Relaxed surfaces of TaPdPt2 (Pmmn)

Miller indices refer to the conventional cell with roughly a = 5.6 Å, b = 4.6 Å, c = 4.9 Å. A slab's termination, or an adsorbate's site, needn't be the most stable one. Unless it was free, the lattice is the bulk crystal's, which may come from another functional.

A (001) slab (6 Pd, 12 Pt and 6 Ta atoms), relaxed in r2SCAN:
24
Lattice="4.5721 0 0 0 5.5512 0 0 0 27.821" pbc="T T F"
Pt 1.143 0.005 7.533
Pt 1.143 2.77 7.533
Pd 3.429 4.163 8.111
Ta 3.429 1.388 8.329
Ta 1.143 4.163 9.801
Pd 1.143 1.388 9.928
Pt 3.429 2.786 10.624
Pt 3.429 5.541 10.624
Pt 1.143 2.784 12.327
Pt 1.143 5.543 12.327
Ta 3.429 1.388 13.11
Pd 3.429 4.163 13.107
Pd 1.143 1.388 14.714
Ta 1.143 4.163 14.711
Pt 3.429 0.008 15.494
Pt 3.429 2.767 15.494
Pt 1.143 0.01 17.197
Pt 1.143 2.765 17.197
Pd 3.429 4.163 17.893
Ta 3.429 1.388 18.02
Ta 1.143 4.163 19.492
Pd 1.143 1.388 19.71
Pt 3.429 2.781 20.288
Pt 3.429 5.546 20.288

A (010) slab (6 Pd, 12 Pt and 6 Ta atoms), relaxed in r2SCAN:
24
Lattice="4.8645 0 0 0 5.5512 0 0 0 26.3303" pbc="T T F"
Pd 3.304 4.163 7.364
Pt 0.928 2.799 7.457
Pt 0.928 5.527 7.457
Ta 3.275 1.388 7.651
Ta 1.653 4.163 9.658
Pd 1.632 1.388 9.767
Pt 4.017 2.784 9.753
Pt 4.017 5.543 9.753
Ta 3.231 1.388 12.03
Pt 0.828 2.778 12.011
Pd 3.222 4.163 12.038
Pt 0.828 5.549 12.011
Pt 4.037 0.003 14.32
Pd 1.642 1.388 14.293
Pt 4.037 2.773 14.32
Ta 1.634 4.163 14.3
Pt 0.848 0.008 16.578
Pt 0.848 2.767 16.578
Pd 3.232 4.163 16.563
Ta 3.211 1.388 16.672
Ta 1.59 4.163 18.679
Pt 3.936 0.024 18.873
Pt 3.936 2.752 18.873
Pd 1.56 1.388 18.966

A (101) slab (6 Pd, 12 Pt and 6 Ta atoms), relaxed in r2SCAN:
24
Lattice="4.5721 0 0 0 7.381 0 0 0 25.2544" pbc="T T F"
Pd 3.429 0.083 7.449
Pt 1.143 5.963 7.861
Pt 3.429 2.658 8.412
Ta 1.143 1.114 8.736
Ta 3.429 5.336 9.23
Pt 1.143 3.782 9.545
Pt 3.429 0.563 10.202
Pd 1.143 6.38 10.542
Pd 3.429 3.257 11.118
Pt 1.143 1.685 11.427
Pt 3.429 5.853 11.977
Ta 1.143 4.288 12.317
Ta 3.429 1.155 12.937
Pt 1.143 6.971 13.278
Pt 3.429 3.758 13.828
Pd 1.143 2.186 14.136
Pd 3.429 6.444 14.712
Pt 1.143 4.88 15.052
Pt 3.429 1.661 15.71
Ta 1.143 0.107 16.025
Ta 3.429 4.329 16.518
Pt 1.143 2.785 16.843
Pt 3.429 6.861 17.393
Pd 1.143 5.36 17.805

A (102) slab (10 Pd, 20 Pt and 10 Ta atoms), relaxed in r2SCAN:
40
Lattice="4.5721 0 0 0 12.1213 0 0 0 26.7362" pbc="T T F"
Pt 1.143 9.977 7.627
Pd 3.429 11.534 7.64
Pt 1.143 7.435 8.672
Ta 3.429 9.053 8.847
Ta 1.143 0.028 9.187
Pt 3.429 1.584 9.311
Pt 1.143 4.88 9.702
Pd 3.429 6.373 9.721
Pd 1.143 9.655 10.339
Pt 3.429 11.19 10.435
Pt 1.143 2.334 10.726
Ta 3.429 3.862 10.896
Ta 1.143 7.032 11.298
Pt 3.429 8.624 11.494
Pt 1.143 11.903 11.936
Pd 3.429 1.356 12.082
Pd 1.143 4.517 12.447
Pt 3.429 6.11 12.578
Pt 1.143 9.313 13.083
Ta 3.429 10.9 13.211
Ta 1.143 1.993 13.525
Pt 3.429 3.58 13.653
Pt 1.143 6.783 14.158
Pd 3.429 8.377 14.289
Pd 1.143 11.537 14.654
Pt 3.429 0.99 14.8
Pt 1.143 4.269 15.243
Ta 3.429 5.861 15.438
Ta 1.143 9.031 15.841
Pt 3.429 10.559 16.01
Pt 1.143 1.703 16.302
Pd 3.429 3.238 16.398
Pd 1.143 6.521 17.015
Pt 3.429 8.014 17.034
Pt 1.143 11.31 17.425
Ta 3.429 0.744 17.549
Ta 1.143 3.84 17.889
Pt 3.429 5.458 18.064
Pd 1.143 1.36 19.097
Pt 3.429 2.916 19.109
